Relaxed crystal structures

ZnIn2GeN4 (R3m), relaxed in r2SCAN:
{"group": "R3m", "cell": {"a": 3.242, "c": 32.15}, "sites": [["Zn", "3a", 0, 0, 0], ["In", "3a", 0, 0, 0.1766], ["In", "3a", 0, 0, 0.5943], ["Ge", "3a", 0, 0, 0.4195], ["N", "3a", 0, 0, 0.0644], ["N", "3a", 0, 0, 0.3061], ["N", "3a", 0, 0, 0.4743], ["N", "3a", 0, 0, 0.8873]]}

ZnIn2GeN4 (Pc), relaxed in r2SCAN:
{"group": "Pn", "cell": {"a": 6.758, "b": 29.323, "c": 5.4, "beta": 89.99}, "sites": [["Ge", "2a", 0.4892, 0.0318, 0.4854], ["Zn", "2a", -0.0083, 0.0306, 0.4858], ["Ge", "2a", 0.241, 0.0586, -0.0147], ["Zn", "2a", 0.738, 0.0592, -0.014], ["Ge", "2a", 0.7411, 0.1223, 0.487], ["Zn", "2a", 0.2396, 0.1212, 0.4865], ["Ge", "2a", -0.0128, 0.1484, -0.0146], ["Zn", "2a", 0.4933, 0.1492, -0.0109], ["Ge", "2a", 0.5, 0.2135, 0.5], ["Zn", "2a", -0.0033, 0.211, 0.4947], ["In", "2a", 0.2481, 0.2453, -0.004], ["In", "2a", 0.7469, 0.2453, -0.0033], ["In", "2a", 0.2501, 0.3143, 0.4981], ["In", "2a", 0.7454, 0.3152, 0.499], ["In", "2a", -0.0022, 0.3553, -0.002], ["In", "2a", 0.4974, 0.3549, -0.0016], ["In", "2a", -0.0017, 0.4247, 0.4981], ["In", "2a", 0.4974, 0.4254, 0.4986], ["In", "2a", 0.2482, 0.465, -0.0017], ["In", "2a", 0.7475, 0.4648, -0.0016], ["N", "2a", 0.4714, 0.0342, 0.8386], ["N", "2a", 0.0082, 0.0286, 0.878], ["N", "2a", 0.2582, 0.0562, 0.3389], ["N", "2a", 0.7221, 0.0619, 0.3775], ["N", "2a", 0.7588, 0.123, 0.8394], ["N", "2a", 0.2228, 0.1193, 0.8788], ["N", "2a", 0.973, 0.1467, 0.3393], ["N", "2a", 0.5078, 0.1532, 0.3792], ["N", "2a", 0.4969, 0.2124, 0.8422], ["N", "2a", -0.0014, 0.2079, 0.8723], ["N", "2a", 0.2639, 0.2423, 0.3953], ["N", "2a", 0.7318, 0.2441, 0.3964], ["N", "2a", 0.2462, 0.3156, 0.8938], ["N", "2a", 0.749, 0.3157, 0.8947], ["N", "2a", -0.0012, 0.3539, 0.3944], ["N", "2a", 0.4965, 0.3553, 0.3941], ["N", "2a", -0.0019, 0.4253, 0.8937], ["N", "2a", 0.4977, 0.4251, 0.8941], ["N", "2a", 0.247, 0.465, 0.394], ["N", "2a", 0.7488, 0.4647, 0.3941]]}
